Relaxed point defects in GaAlSbAs (R3m)

Each is one defect in a periodic cell, named by the atoms that it adds and removes. Nearby atoms may have rearranged, and its site needn't be the most stable one. Unless it was free, the lattice is the bulk crystal's, which may come from another functional.

One interstitial F atom (Al12As12FGa12Sb12, charge -1), loosely relaxed in r2SCAN:
49
Lattice="-8.3877 2.4213 -6.8504 -2.0969 -8.4746 -6.8504 -10.4846 1.2107 6.8504" pbc="T T T"
Al -10.573 -3.644 -10.48
Sb -8.451 -4.879 -9.575
Sb -12.771 -4.735 -9.596
Ga -12.555 -4.827 -6.948
Ga -8.354 -4.824 -6.938
Ga -10.439 -1.175 -6.859
Ga -16.757 -4.831 -6.824
Ga -14.589 -1.159 -6.733
As -6.236 -6.037 -6.166
As -8.343 -2.382 -6.16
As -14.641 -6.023 -6.095
As -10.461 -6.044 -6.144
As -16.722 -2.394 -6.084
As -12.503 -2.419 -6.06
As -10.442 1.231 -6.072
F -8.106 -4.682 -4.321
Al -10.499 -6.065 -3.651
Al -6.602 -5.767 -3.731
Al -8.29 -2.834 -3.726
Al -14.65 -6.004 -3.642
Al -16.808 -2.442 -3.638
Al -12.531 -2.39 -3.61
Al -4.075 -2.355 -3.633
Al -6.344 1.138 -3.627
Al -14.618 1.229 -3.611
Al -10.388 1.264 -3.588
Sb -14.66 -3.582 -2.674
Sb -2.027 -3.64 -2.663
Sb -8.388 -0.219 -2.744
Sb -16.719 -0.012 -2.671
Sb -12.512 0.032 -2.652
Sb -4.162 0.063 -2.662
Sb -8.425 -7.279 -2.599
Sb -10.509 -3.663 -2.595
Sb -6.085 -3.52 -2.484
Ga -8.363 0.01 -0.095
Ga -12.56 -7.254 -0.016
Ga -14.64 -3.622 -0.028
Ga -10.463 -3.625 0.03
Ga -16.745 0.026 -0.026
Ga -12.554 0.016 -0.004
Ga -4.135 0.017 -0.009
As -12.561 -4.829 0.764
As -14.644 -1.194 0.755
As -10.445 -1.195 0.755
As -6.247 -1.142 0.79
As -16.752 2.43 0.766
Al -10.426 -1.217 3.209
Sb -10.496 1.199 4.183

One interstitial F atom (Al12As12FGa12Sb12, charge +1), loosely relaxed in r2SCAN:
49
Lattice="-8.3877 2.4213 -6.8504 -2.0969 -8.4746 -6.8504 -10.4846 1.2107 6.8504" pbc="T T T"
Al -10.524 -3.611 -10.511
Sb -8.458 -4.88 -9.531
Sb -12.645 -4.776 -9.515
Ga -16.798 -4.866 -6.873
Ga -12.602 -4.833 -6.872
Ga -8.411 -4.845 -6.889
Ga -10.47 -1.172 -6.869
Ga -14.693 -1.199 -6.742
As -14.682 -6.036 -6.126
As -10.495 -6.037 -6.121
As -6.31 -6.033 -6.127
As -16.813 -2.443 -6.091
As -12.564 -2.408 -6.127
As -8.37 -2.415 -6.137
As -10.453 1.248 -6.131
Al -3.864 -2.32 -3.866
Al -6.452 -6.225 -3.678
Al -14.733 -6.083 -3.669
Al -10.535 -6.064 -3.672
F -5.164 -3.494 -3.655
Al -12.619 -2.424 -3.668
Al -8.534 -2.325 -3.703
Al -14.684 1.113 -3.67
Al -6.319 1.189 -3.681
Al -10.471 1.286 -3.686
Al -16.837 -2.476 -3.632
Sb -8.528 -7.397 -2.664
Sb -14.714 -3.663 -2.688
Sb -1.996 -3.631 -2.658
Sb -16.777 -0.06 -2.683
Sb -4.256 -0.05 -2.678
Sb -12.526 0.01 -2.742
Sb -8.417 0.043 -2.664
Sb -10.541 -3.662 -2.645
Sb -6.887 -3.924 -2.464
Ga -12.577 -7.229 -0.052
Ga -12.513 0.058 -0.124
Ga -14.677 -3.607 -0.04
Ga -10.507 -3.615 0.006
Ga -16.753 0.02 -0.042
Ga -8.396 0.012 -0.019
Ga -4.179 0.003 -0.025
As -14.578 -1.139 0.576
As -12.594 -4.817 0.738
As -10.472 -1.188 0.725
As -6.287 -1.183 0.732
As -16.794 2.427 0.724
Al -10.417 -1.194 3.181
Sb -10.53 1.217 4.16

One interstitial F atom (Al12As12FGa12Sb12, atomic moments summing to 0.5 μB), loosely relaxed in r2SCAN:
49
Lattice="-8.3877 2.4213 -6.8504 -2.0969 -8.4746 -6.8504 -10.4846 1.2107 6.8504" pbc="T T T"
Al -10.526 -3.608 -10.512
Sb -8.493 -4.901 -9.497
Sb -12.645 -4.771 -9.527
Ga -16.786 -4.83 -6.889
Ga -12.583 -4.82 -6.879
Ga -8.406 -4.845 -6.858
Ga -10.45 -1.18 -6.876
Ga -14.663 -1.188 -6.757
As -14.668 -6.023 -6.132
As -10.494 -6.044 -6.107
As -6.289 -6.028 -6.116
As -12.543 -2.398 -6.121
As -8.352 -2.403 -6.131
As -10.449 1.246 -6.129
As -16.8 -2.431 -6.046
Al -3.926 -2.38 -3.883
Al -14.721 -6.08 -3.674
Al -10.514 -6.052 -3.654
Al -6.425 -6.135 -3.662
F -5.188 -3.526 -3.687
Al -12.669 -2.424 -3.671
Al -8.523 -2.368 -3.695
Al -14.69 1.118 -3.673
Al -6.308 1.18 -3.681
Al -10.456 1.284 -3.682
Al -16.897 -2.493 -3.608
Sb -8.496 -7.397 -2.684
Sb -14.753 -3.657 -2.695
Sb -10.597 -3.63 -2.678
Sb -2.001 -3.623 -2.673
Sb -16.778 -0.064 -2.691
Sb -4.236 -0.071 -2.701
Sb -12.525 0.013 -2.749
Sb -8.403 0.014 -2.68
Sb -7.098 -4.009 -2.316
Ga -16.74 0.026 -0.053
Ga -12.487 0.066 -0.127
Ga -12.574 -7.228 -0.048
Ga -14.673 -3.6 -0.048
Ga -10.481 -3.627 -0.022
Ga -8.375 0.008 -0.03
Ga -4.169 0.017 -0.039
As -14.558 -1.128 0.554
As -12.584 -4.811 0.734
As -10.455 -1.191 0.72
As -6.263 -1.173 0.734
As -16.777 2.437 0.718
Al -10.418 -1.19 3.177
Sb -10.512 1.222 4.161

One interstitial C atom (Al12As12CGa12Sb12, charge +2), loosely relaxed in r2SCAN:
49
Lattice="-8.3877 2.4213 -6.8504 -2.0969 -8.4746 -6.8504 -10.4846 1.2107 6.8504" pbc="T T T"
Al -10.509 -3.517 -10.568
Sb -8.435 -4.767 -9.632
Sb -12.688 -4.729 -9.649
Ga -8.457 -4.745 -7.033
Ga -12.562 -4.842 -6.884
Ga -10.408 -1.144 -6.886
Ga -16.837 -4.851 -6.82
As -6.302 -6.046 -6.577
As -14.693 -6.031 -6.166
As -10.451 -6.026 -6.167
As -8.336 -2.411 -6.133
Ga -14.652 -1.11 -6.113
As -10.455 1.262 -6.122
As -16.835 -2.383 -6.017
As -12.451 -2.395 -6.038
Al -6.255 -5.562 -4.29
Al -14.752 -6.146 -3.702
Al -10.526 -5.951 -3.699
Al -7.924 -2.67 -3.689
Al -4.609 -2.705 -3.697
Al -10.512 1.154 -3.661
Al -6.292 1.255 -3.66
Al -12.416 -2.468 -3.588
Al -14.611 1.342 -3.632
Al -16.718 -2.32 -3.547
C -6.265 -3.773 -3.412
Sb -14.608 -3.679 -2.802
Sb -4.287 -0.195 -2.804
Sb -8.343 -0.101 -2.75
Sb -8.308 -7.032 -2.707
Sb -10.231 -3.583 -2.66
Sb -2.266 -3.553 -2.683
Sb -12.619 -0.025 -2.67
Sb -16.796 0.165 -2.704
Sb -6.291 -5.078 -1.67
Ga -14.63 -3.559 -0.199
Ga -4.141 -0.07 -0.175
Ga -12.577 -7.201 -0.052
Ga -16.767 0.017 -0.076
Ga -8.453 0.027 -0.107
Ga -10.509 -3.555 -0.024
Ga -12.631 0.004 -0.026
As -12.592 -4.776 0.68
As -14.71 -1.216 0.711
As -10.518 -1.154 0.727
As -6.29 -1.076 0.736
As -16.819 2.434 0.725
Al -10.596 -1.168 3.177
Sb -10.485 1.252 4.15

One interstitial C atom (Al12As12CGa12Sb12, charge +4), loosely relaxed in r2SCAN:
49
Lattice="-8.3877 2.4213 -6.8504 -2.0969 -8.4746 -6.8504 -10.4846 1.2107 6.8504" pbc="T T T"
Al -10.501 -3.702 -10.505
Sb -12.613 -4.872 -9.571
Sb -8.399 -4.835 -9.513
Ga -10.843 -1.059 -7.05
Ga -8.679 -4.995 -6.95
Ga -16.771 -4.77 -6.896
Ga -12.607 -4.829 -6.929
Ga -14.693 -1.243 -6.688
As -10.632 -6.15 -6.094
As -14.687 -5.962 -6.101
As -6.334 -5.494 -6.061
As -8.016 -2.664 -6.079
As -10.459 1.182 -6.075
As -4.672 -2.651 -6.013
As -12.582 -2.478 -6.043
As -16.774 -2.434 -5.993
C -6.333 -3.585 -5.931
Al -14.639 -6.052 -3.651
Al -10.523 -6.081 -3.647
Al -6.283 -5.944 -3.558
Al -12.491 -2.474 -3.592
Al -8.29 -2.47 -3.557
Al -10.551 1.161 -3.616
Al -6.351 1.238 -3.628
Al -14.656 1.3 -3.59
Al -16.76 -2.41 -3.533
Al -4.251 -2.439 -3.508
Sb -2.07 -3.679 -2.763
Sb -8.386 -7.188 -2.68
Sb -10.412 -3.678 -2.669
Sb -14.638 -3.641 -2.709
Sb -8.417 -0.018 -2.71
Sb -16.766 0.052 -2.717
Sb -4.207 0.056 -2.732
Sb -12.649 -0.056 -2.649
Sb -6.267 -3.621 -2.432
Ga -4.218 -0.514 -0.203
Ga -12.06 0.294 -0.168
Ga -14.437 -3.739 -0.121
Ga -8.36 -0.045 -0.077
Ga -16.769 0.32 -0.139
Ga -10.413 -3.673 -0.037
As -10.398 -1.266 0.74
As -12.47 -4.892 0.755
As -6.324 -1.228 0.812
As -16.771 2.575 0.778
Al -10.475 -1.187 3.186
Sb -10.503 1.191 4.19
Ga -10.489 1.218 6.788

One interstitial C atom (Al12As12CGa12Sb12, atomic moments summing to 0.9 μB), loosely relaxed in r2SCAN:
49
Lattice="-8.3877 2.4213 -6.8504 -2.0969 -8.4746 -6.8504 -10.4846 1.2107 6.8504" pbc="T T T"
Al -10.492 -3.663 -10.499
Sb -8.409 -4.876 -9.509
Sb -12.606 -4.833 -9.505
Ga -8.389 -4.874 -6.877
Ga -16.754 -4.792 -6.896
Ga -12.609 -4.845 -6.86
Ga -10.444 -1.206 -6.887
Ga -14.702 -1.199 -6.482
As -6.274 -6.149 -6.291
As -10.465 1.22 -6.164
As -14.688 -6.063 -6.137
As -10.493 -6.035 -6.106
As -12.544 -2.418 -6.107
As -8.343 -2.434 -6.132
As -16.842 -2.419 -5.983
Al -6.097 -5.911 -3.878
Al -4.208 -2.709 -3.881
Al -14.76 -6.187 -3.683
Al -10.476 -6.024 -3.654
C -5.548 -4.061 -3.715
Al -12.667 -2.429 -3.662
Al -8.579 -2.287 -3.698
Al -6.242 1.189 -3.683
Al -10.518 1.263 -3.715
Al -14.656 1.401 -3.576
Al -16.818 -2.394 -3.55
Sb -4.264 -0.281 -2.782
Sb -12.591 0.024 -2.756
Sb -8.249 -7.014 -2.696
Sb -14.733 -3.735 -2.747
Sb -2.07 -3.654 -2.686
Sb -10.58 -3.603 -2.653
Sb -16.742 0.072 -2.682
Sb -8.416 0.112 -2.69
Sb -6.829 -3.461 -2.174
Ga -14.68 -3.647 -0.116
Ga -4.207 -0.09 -0.139
Ga -12.545 0.03 -0.131
Ga -12.563 -7.256 -0.048
Ga -10.508 -3.615 0.009
Ga -16.735 0.021 -0.042
Ga -8.399 0.016 -0.025
As -14.597 -1.198 0.562
As -12.596 -4.839 0.739
As -10.488 -1.182 0.723
As -16.747 2.448 0.709
As -6.293 -1.144 0.823
Al -10.482 -1.196 3.186
Sb -10.479 1.228 4.158

One interstitial C atom (Al12As12CGa12Sb12, charge +1, atomic moments summing to 0.5 μB), loosely relaxed in r2SCAN:
49
Lattice="-8.3877 2.4213 -6.8504 -2.0969 -8.4746 -6.8504 -10.4846 1.2107 6.8504" pbc="T T T"
Al -10.505 -3.59 -10.575
Sb -12.671 -4.786 -9.675
Sb -8.431 -4.798 -9.587
Ga -12.604 -4.809 -6.952
Ga -8.463 -4.778 -6.991
Ga -10.447 -1.179 -6.91
Ga -16.825 -4.806 -6.83
As -6.313 -6.051 -6.498
As -14.701 -6.028 -6.173
As -10.499 -6.01 -6.168
As -8.351 -2.414 -6.151
Ga -14.766 -1.021 -6.203
As -12.503 -2.383 -6.053
As -10.461 1.229 -6.143
As -16.886 -2.393 -5.918
Al -6.192 -5.644 -4.176
Al -4.578 -2.699 -3.755
Al -14.746 -6.145 -3.711
Al -10.514 -5.984 -3.7
Al -7.898 -2.68 -3.721
Al -10.453 1.146 -3.681
Al -6.279 1.239 -3.661
Al -12.419 -2.46 -3.601
Al -14.607 1.385 -3.577
C -6.225 -3.759 -3.503
Al -16.74 -2.341 -3.484
Sb -14.604 -3.685 -2.792
Sb -4.27 -0.205 -2.798
Sb -8.281 -6.99 -2.692
Sb -10.224 -3.596 -2.679
Sb -2.263 -3.605 -2.716
Sb -8.314 -0.141 -2.745
Sb -12.589 -0.011 -2.693
Sb -16.788 0.16 -2.698
Sb -6.291 -4.792 -1.611
Ga -14.65 -3.591 -0.188
Ga -4.151 -0.048 -0.162
Ga -12.586 -7.225 -0.062
Ga -16.773 0.022 -0.075
Ga -12.612 0.012 -0.052
Ga -8.448 0.043 -0.097
Ga -10.503 -3.583 -0.03
As -12.598 -4.799 0.672
As -14.694 -1.216 0.666
As -10.514 -1.168 0.722
As -16.808 2.442 0.722
As -6.296 -1.002 0.806
Al -10.595 -1.192 3.174
Sb -10.487 1.233 4.14

One interstitial C atom (Al12As12CGa12Sb12, charge +3, atomic moments summing to 0.5 μB), loosely relaxed in r2SCAN:
49
Lattice="-8.3877 2.4213 -6.8504 -2.0969 -8.4746 -6.8504 -10.4846 1.2107 6.8504" pbc="T T T"
Al -10.496 -3.674 -10.505
Sb -12.621 -4.848 -9.572
Sb -8.421 -4.841 -9.491
Ga -8.719 -4.972 -6.911
Ga -12.647 -4.821 -6.927
Ga -16.779 -4.729 -6.887
Ga -10.54 -1.241 -6.909
Ga -14.669 -1.228 -6.698
As -10.679 -6.157 -6.107
As -14.718 -5.963 -6.105
As -6.384 -5.553 -6.075
As -8.026 -2.643 -6.098
As -12.561 -2.466 -6.068
As -10.414 1.147 -6.079
C -6.322 -3.625 -6.003
As -4.671 -2.652 -6.018
As -16.767 -2.387 -5.988
Al -10.542 -6.086 -3.659
Al -14.649 -6.045 -3.652
Al -6.298 -5.936 -3.578
Al -12.519 -2.479 -3.618
Al -8.312 -2.465 -3.594
Al -10.53 1.194 -3.629
Al -6.342 1.249 -3.638
Al -14.652 1.299 -3.599
Al -4.235 -2.471 -3.51
Al -16.786 -2.389 -3.515
Sb -8.395 -7.183 -2.681
Sb -10.43 -3.676 -2.685
Sb -2.067 -3.675 -2.704
Sb -14.658 -3.635 -2.697
Sb -12.626 -0.048 -2.676
Sb -8.414 -0.017 -2.719
Sb -4.206 0.034 -2.748
Sb -16.755 0.076 -2.687
Sb -6.29 -3.611 -2.45
Ga -4.154 -0.539 -0.215
Ga -12.113 0.273 -0.166
Ga -14.464 -3.736 -0.102
Ga -8.365 -0.051 -0.084
Ga -16.801 0.327 -0.087
Ga -12.595 -7.243 -0.046
Ga -10.417 -3.659 -0.047
As -10.403 -1.265 0.74
As -12.478 -4.873 0.751
As -6.293 -1.21 0.798
As -16.763 2.608 0.771
Al -10.483 -1.206 3.192
Sb -10.515 1.186 4.194

One interstitial O atom (Al12As12Ga12OSb12, charge -2), loosely relaxed in r2SCAN:
49
Lattice="-8.3877 2.4213 -6.8504 -2.0969 -8.4746 -6.8504 -10.4846 1.2107 6.8504" pbc="T T T"
Ga -10.432 -6.023 -13.612
Al -10.46 -3.685 -10.458
Sb -12.579 -4.895 -9.519
Sb -8.308 -4.804 -9.509
Ga -12.58 -4.84 -6.867
Ga -8.382 -4.842 -6.852
Ga -16.757 -4.814 -6.847
Ga -10.487 -1.256 -6.737
As -14.665 -6.046 -6.156
As -10.474 -6.052 -6.088
As -16.733 -2.405 -6.068
As -10.47 1.216 -6.085
As -6.282 -6.037 -6.041
As -12.595 -2.446 -6.048
As -8.364 -2.425 -6.035
Al -3.695 -2.142 -3.781
Al -10.405 -6.01 -3.624
Al -6.25 -5.957 -3.579
Al -12.656 -2.53 -3.592
Al -8.275 -2.439 -3.574
Al -16.633 -2.344 -3.566
Al -14.804 1.192 -3.595
Al -10.574 1.156 -3.641
Al -6.321 1.248 -3.606
Sb -14.683 -3.945 -2.763
Sb -17.043 0.147 -2.761
Sb -8.326 -7.252 -2.653
Sb -10.438 -3.589 -2.65
Sb -6.05 -3.501 -2.73
Sb -12.682 -0.063 -2.724
Sb -8.43 0.023 -2.666
Sb -2.13 -3.789 -2.483
Sb -4.343 0.038 -2.485
Ga -14.696 -3.653 -0.12
Ga -6.271 -3.629 -0.086
Ga -16.8 -0.008 -0.118
Ga -12.596 -0.009 -0.07
Ga -10.441 -3.637 0.005
Ga -8.383 -0.009 -0.014
Ga -4.231 0.013 0.109
As -14.706 -1.23 0.648
As -10.474 -1.208 0.691
As -12.569 -4.798 0.791
As -6.315 -1.219 0.799
As -16.734 2.407 0.792
O -12.609 -0.023 2.602
Al -11.042 -0.914 3.085
Al -12.599 1.784 3.084
Sb -10.338 1.291 4.329

One interstitial O atom (Al12As12Ga12OSb12), loosely relaxed in r2SCAN:
49
Lattice="-8.3877 2.4213 -6.8504 -2.0969 -8.4746 -6.8504 -10.4846 1.2107 6.8504" pbc="T T T"
Ga -10.55 -5.993 -13.457
Al -10.437 -3.589 -10.395
Sb -12.565 -4.843 -9.499
Sb -8.343 -4.848 -9.484
Ga -4.206 -4.885 -6.871
Ga -16.824 -4.834 -6.865
Ga -12.631 -4.844 -6.862
Ga -8.413 -4.844 -6.844
Ga -10.519 -1.213 -6.824
As -14.737 -6.068 -6.184
As -10.522 -6.055 -6.105
As -6.314 -6.069 -6.09
As -12.61 -2.434 -6.082
As -8.412 -2.412 -6.089
As -16.767 -2.452 -6.049
As -10.542 1.212 -6.046
Al -14.706 -6.397 -3.772
Al -10.371 -5.874 -3.673
Al -4.287 -2.478 -3.656
Al -6.279 -6.087 -3.638
Al -16.647 -2.53 -3.574
Al -12.618 -2.485 -3.627
Al -8.377 -2.366 -3.636
Al -14.831 1.175 -3.63
Al -10.58 1.193 -3.595
Al -6.315 1.217 -3.602
Sb -16.967 -0.041 -2.76
Sb -8.387 -7.287 -2.666
Sb -14.569 -3.941 -2.673
Sb -12.709 -0.042 -2.7
Sb -8.435 0.039 -2.651
Sb -6.355 -3.679 -2.648
Sb -2.167 -3.586 -2.607
Sb -10.458 -3.526 -2.603
Sb -4.276 -0.07 -2.629
Ga -16.823 -0.005 -0.101
Ga -12.636 -0.028 -0.073
Ga -6.322 -3.647 0.001
Ga -8.432 -0.022 -0.005
Ga -4.252 -0.014 0.014
Ga -10.474 -3.637 0.057
As -14.724 -1.236 0.717
As -10.533 -1.202 0.731
As -6.342 -1.22 0.764
As -16.785 2.406 0.796
As -12.583 -4.781 0.865
Al -10.741 -0.963 3.158
O -11.49 0.719 3.228
Sb -9.877 1.097 4.579

One interstitial O atom (Al12As12Ga12OSb12, charge -1, atomic moments summing to 0.5 μB), loosely relaxed in r2SCAN:
49
Lattice="-8.3877 2.4213 -6.8504 -2.0969 -8.4746 -6.8504 -10.4846 1.2107 6.8504" pbc="T T T"
Ga -10.436 -6.023 -13.609
Al -10.451 -3.712 -10.471
Sb -12.566 -4.914 -9.513
Sb -8.299 -4.799 -9.501
Ga -12.581 -4.848 -6.863
Ga -16.752 -4.805 -6.838
Ga -8.384 -4.844 -6.846
Ga -10.494 -1.253 -6.728
As -14.671 -6.052 -6.167
As -10.478 -6.055 -6.09
As -6.28 -6.039 -6.053
As -16.729 -2.403 -6.053
As -8.364 -2.423 -6.052
As -10.474 1.214 -6.089
As -12.59 -2.461 -6.038
Al -3.668 -2.128 -3.835
Al -10.402 -6.009 -3.632
Al -6.198 -5.96 -3.599
Al -12.626 -2.554 -3.585
Al -8.258 -2.394 -3.598
Al -16.619 -2.336 -3.556
Al -10.597 1.143 -3.646
Al -14.809 1.229 -3.586
Al -6.34 1.269 -3.622
Sb -14.687 -3.972 -2.764
Sb -17.068 0.156 -2.76
Sb -6.061 -3.503 -2.666
Sb -12.712 -0.082 -2.73
Sb -8.442 0.041 -2.662
Sb -8.315 -7.216 -2.641
Sb -10.401 -3.601 -2.635
Sb -2.168 -3.819 -2.485
Sb -4.385 0.022 -2.489
Ga -14.687 -3.668 -0.123
Ga -16.807 0.01 -0.121
Ga -12.596 -0.01 -0.08
Ga -10.431 -3.638 0.017
Ga -6.259 -3.619 -0.008
Ga -8.392 -0.006 -0.013
Ga -4.233 0.007 0.119
As -14.722 -1.24 0.622
As -10.481 -1.212 0.683
As -12.562 -4.802 0.785
As -6.326 -1.204 0.81
As -16.735 2.418 0.783
O -12.594 -0.016 2.583
Al -11.037 -0.911 3.072
Al -12.593 1.785 3.069
Sb -10.346 1.288 4.333

One interstitial Ni atom (Al12As12Ga12NiSb12, charge +2), relaxed in r2SCAN:
49
Lattice="-8.3877 2.4213 -6.8504 -2.0969 -8.4746 -6.8504 -10.4846 1.2107 6.8504" pbc="T T T"
Ga -10.467 -6.049 -13.641
Al -10.446 -3.655 -10.546
Sb -12.58 -4.824 -9.531
Sb -8.365 -4.838 -9.528
Ga -8.392 -4.851 -6.882
Ga -16.771 -4.819 -6.88
Ga -12.587 -4.838 -6.893
Ga -14.659 -1.203 -6.819
Ga -10.493 -1.223 -6.76
As -14.684 -6.065 -6.184
As -10.497 -6.067 -6.174
As -6.298 -6.044 -6.108
As -16.76 -2.415 -6.111
As -12.59 -2.447 -6.078
As -8.379 -2.44 -6.107
As -10.471 1.213 -6.076
Al -14.623 -6.105 -3.754
Al -10.421 -6.026 -3.752
Al -4.162 -2.413 -3.782
Al -6.265 -6.021 -3.662
Al -16.743 -2.405 -3.657
Al -8.344 -2.421 -3.662
Al -6.289 1.245 -3.698
Al -12.58 -2.454 -3.633
Al -14.7 1.22 -3.633
Al -10.474 1.214 -3.624
Sb -8.397 -7.25 -2.672
Sb -14.703 -3.718 -2.694
Sb -10.475 -3.658 -2.673
Sb -16.856 0.019 -2.692
Sb -12.606 -0.02 -2.711
Sb -8.369 -0.014 -2.682
Sb -2.155 -3.689 -2.581
Sb -6.257 -3.616 -2.626
Sb -4.266 -0.03 -2.588
Ga -14.689 -3.659 -0.052
Ga -16.801 0 -0.052
Ga -12.59 -0.005 -0.085
Ga -10.46 -3.644 -0.029
Ga -8.385 -0.018 -0.043
Ga -4.203 -0.007 0.086
As -14.692 -1.222 0.639
As -12.571 -4.82 0.722
As -10.499 -1.213 0.668
As -16.747 2.412 0.721
As -6.31 -1.21 0.771
Al -10.5 -1.141 3.1
Ni -12.596 -0.016 3.832
Sb -10.427 1.245 4.244

One interstitial Ni atom (Al12As12Ga12NiSb12, charge +4), loosely relaxed in r2SCAN:
49
Lattice="-8.3877 2.4213 -6.8504 -2.0969 -8.4746 -6.8504 -10.4846 1.2107 6.8504" pbc="T T T"
Al -10.449 -3.622 -10.521
Sb -8.38 -4.838 -9.55
Sb -12.566 -4.828 -9.512
Ga -8.445 -4.865 -6.929
Ga -16.761 -4.84 -6.856
Ga -12.587 -4.848 -6.863
Ga -10.491 -1.18 -6.833
Ga -14.676 -1.212 -6.612
As -6.309 -5.96 -6.161
As -10.502 -6.056 -6.126
As -14.687 -6.034 -6.108
As -8.301 -2.474 -6.142
As -16.793 -2.43 -6.089
As -12.557 -2.442 -6.103
As -10.464 1.218 -6.089
Ni -6.072 -3.595 -5.081
Al -14.646 -6.069 -3.652
Al -10.451 -6.027 -3.678
Al -6.207 -6.019 -3.688
Al -8.332 -2.356 -3.686
Al -6.266 1.234 -3.67
Al -16.728 -2.389 -3.615
Al -12.519 -2.412 -3.623
Al -4.192 -2.442 -3.648
Al -10.459 1.233 -3.634
Al -14.638 1.267 -3.628
Sb -8.363 -7.199 -2.661
Sb -14.662 -3.644 -2.673
Sb -10.425 -3.637 -2.657
Sb -16.78 0.033 -2.682
Sb -12.588 0.001 -2.658
Sb -8.377 0.018 -2.659
Sb -4.215 -0.009 -2.658
Sb -2.101 -3.649 -2.649
Sb -6.339 -3.638 -2.539
Ga -12.572 -7.253 -0.006
Ga -14.624 -3.656 -0.024
Ga -10.479 -3.617 -0.006
Ga -12.5 0.046 -0.015
Ga -8.401 0.009 -0.012
Ga -4.168 -0.043 0.012
Ga -16.776 0.072 -0.038
As -12.565 -4.842 0.731
As -14.704 -1.205 0.69
As -10.475 -1.223 0.742
As -6.301 -1.177 0.743
As -16.769 2.445 0.729
Al -10.482 -1.167 3.194
Sb -10.471 1.223 4.205

One interstitial Ni atom (Al12As12Ga12NiSb12, charge +3, atomic moments summing to 0.8 μB), loosely relaxed in r2SCAN:
49
Lattice="-8.3877 2.4213 -6.8504 -2.0969 -8.4746 -6.8504 -10.4846 1.2107 6.8504" pbc="T T T"
Al -10.454 -3.617 -10.514
Sb -12.578 -4.83 -9.515
Sb -8.38 -4.837 -9.546
Ga -8.435 -4.856 -6.918
Ga -16.762 -4.831 -6.865
Ga -12.587 -4.842 -6.865
Ga -10.483 -1.184 -6.841
Ga -14.661 -1.203 -6.644
As -10.502 -6.056 -6.123
As -14.689 -6.039 -6.105
As -6.31 -5.98 -6.145
As -8.317 -2.461 -6.123
As -16.786 -2.424 -6.09
As -12.556 -2.441 -6.087
As -10.464 1.217 -6.086
Ni -6.053 -3.606 -5.088
Al -14.652 -6.056 -3.652
Al -10.456 -6.032 -3.671
Al -6.226 -5.998 -3.676
Al -8.321 -2.386 -3.667
Al -4.178 -2.429 -3.665
Al -6.262 1.229 -3.664
Al -16.73 -2.39 -3.63
Al -12.526 -2.419 -3.627
Al -10.466 1.229 -3.633
Al -14.648 1.267 -3.631
Sb -8.367 -7.211 -2.663
Sb -14.668 -3.643 -2.671
Sb -10.442 -3.634 -2.661
Sb -16.782 0.027 -2.679
Sb -12.599 -0.004 -2.658
Sb -8.383 0.011 -2.664
Sb -4.208 -0.015 -2.656
Sb -2.107 -3.64 -2.648
Sb -6.313 -3.623 -2.527
Ga -12.57 -7.252 -0.009
Ga -14.631 -3.647 -0.036
Ga -10.474 -3.62 -0.015
Ga -12.494 0.049 -0.027
Ga -8.393 0.007 -0.018
Ga -4.164 -0.038 0.001
Ga -16.771 0.063 -0.046
As -12.568 -4.841 0.737
As -14.696 -1.201 0.688
As -10.477 -1.222 0.746
As -16.77 2.444 0.735
As -6.299 -1.175 0.759
Al -10.477 -1.177 3.197
Sb -10.48 1.221 4.199
